Trigonal ZrNi3Zn2 from first principles

The starting structure is a guess, made by putting other elements into a known structure and scaling its cell.

r2SCAN: meta-GGA DFT (our DFT code), gave the structure
HSE06: hybrid DFT (our DFT code), at the r2SCAN geometry
PBEsol: plane-wave DFT (our DFT code), relaxed for itself
MACE-MPA-0: machine-learned potential, relaxed for itself

Computing times, on virtual CPUs of a shared AMD EPYC server
Method | k-points | One run
r2SCAN (our DFT code) | 10×10×4 | 71 s on 1 CPU
r2SCAN (VASP) | 10×10×4 | not given
PBEsol (our DFT code) | 10×10×4 | 45 s on 1 CPU
r2SCAN+rVV10 (our DFT code) | 10×10×4 | 68 s on 1 CPU
HSE06 (our DFT code) | 10×10×4 | 42 s on 16 CPUs
HSEsol (our DFT code) | 10×10×4 | 77 s on 16 CPUs
MACE-MPA-0 | n/a | under 1 s on 1 CPU
One run is the wall time to compute the 12-atom cell from scratch, at fixed geometry with those k-points, plus any analysis of its bands, orbitals and charges, which differs between methods.

The properties listed below are for a state with no moment on Ni. HSE06 tends to make a metal's bands too wide and its moments too large, so a GGA is often nearer to measurement. The density of states is a broadened average over interpolated bands, and can be 20% or more from the value at the Fermi level itself.

Property | r2SCAN | HSE06 | PBEsol | MACE-MPA-0
Formation energy (eV/atom) | −0.316 | n/a | −0.340 | −0.317
Volume per atom (Å³) | 13.13 | n/a | 12.95 | 13.63
Bulk modulus (GPa) | n/a | n/a | 162 | 135
Density of states within 0.4 eV of E_F (states/eV per atom) | 0.62 | 0.48 | 0.64 | n/a
Shear modulus (GPa) | n/a | n/a | 24 | 22
Debye temperature from elasticity (K) | n/a | n/a | 242 | 235
Highest phonon at Γ (cm⁻¹) | n/a | n/a | 259 | 228

It has no band gap in r2SCAN. It has none in HSE06 or HSEsol either.

At 0 K, PBEsol finds no imaginary vibration at the zone centre.

The crystal is trigonal (P-3m1). Its primitive cell in fractional coordinates:
a, b, c = 4.18, 4.18, 10.415 Å; α, β, γ = 90°, 90°, 120°
Ni 0 0 0.2718
Ni 0 0 0.7282
Ni 0.3333 0.6667 0.423
Ni 0.6667 0.3333 0.577
Ni 0.3333 0.6667 0.922
Ni 0.6667 0.3333 0.078
Zn 0 0 0
Zn 0 0 0.5
Zn 0.3333 0.6667 0.6615
Zn 0.6667 0.3333 0.3385
Zr 0.3333 0.6667 0.1732
Zr 0.6667 0.3333 0.8268